Relaxed crystal structures

Tb2NCl2 (P-3m1), relaxed in vdW-DF3-opt2:
{"group": "P-3m1", "cell": {"a": 3.588, "c": 9.151}, "sites": [["Tb", "2d", "1/3", "2/3", 0.143], ["N", "1a", 0, 0, 0], ["Cl", "2d", "1/3", "2/3", 0.6625]]}

Na2ZrN2 (P-3m1), relaxed in vdW-DF3-opt2:
{"group": "P-3m1", "cell": {"a": 3.332, "c": 8.811}, "sites": [["Na", "2d", "1/3", "2/3", 0.2924], ["Zr", "1a", 0, 0, 0], ["N", "2d", "1/3", "2/3", 0.8694]]}

La2PoI2 (P-3m1), relaxed in vdW-DF3-opt2:
{"group": "P-3m1", "cell": {"a": 4.507, "c": 11.093}, "sites": [["La", "2d", "1/3", "2/3", 0.171], ["Po", "1a", 0, 0, 0], ["I", "2d", "1/3", "2/3", 0.6478]]}

La2AsI2 (P-3m1), relaxed in vdW-DF3-opt2:
{"group": "P-3m1", "cell": {"a": 4.361, "c": 10.854}, "sites": [["La", "2d", "1/3", "2/3", 0.153], ["As", "1a", 0, 0, 0], ["I", "2d", "1/3", "2/3", 0.654]]}

Th2SiI2 (P-3m1), relaxed in vdW-DF3-opt2:
{"group": "P-3m1", "cell": {"a": 4.259, "c": 10.8}, "sites": [["Th", "2d", "1/3", "2/3", 0.1432], ["Si", "1a", 0, 0, 0], ["I", "2d", "1/3", "2/3", 0.6551]]}

Ti2CCl2 (P-3m1), relaxed in vdW-DF3-opt2:
{"group": "P-3m1", "cell": {"a": 3.207, "c": 8.569}, "sites": [["Ti", "2d", "1/3", "2/3", 0.1269], ["C", "1a", 0, 0, 0], ["Cl", "2d", "1/3", "2/3", 0.6787]]}

Ta2CS2 (P-3m1), relaxed in vdW-DF3-opt2:
{"group": "P-3m1", "cell": {"a": 3.265, "c": 8.588}, "sites": [["Ta", "2d", "1/3", "2/3", 0.1379], ["C", "1a", 0, 0, 0], ["S", "2d", "1/3", "2/3", 0.6727]]}

Nb2CS2 (P-3m1), relaxed in vdW-DF3-opt2:
{"group": "P-3m1", "cell": {"a": 3.264, "c": 8.588}, "sites": [["Nb", "2d", "1/3", "2/3", 0.1388], ["C", "1a", 0, 0, 0], ["S", "2d", "1/3", "2/3", 0.6705]]}
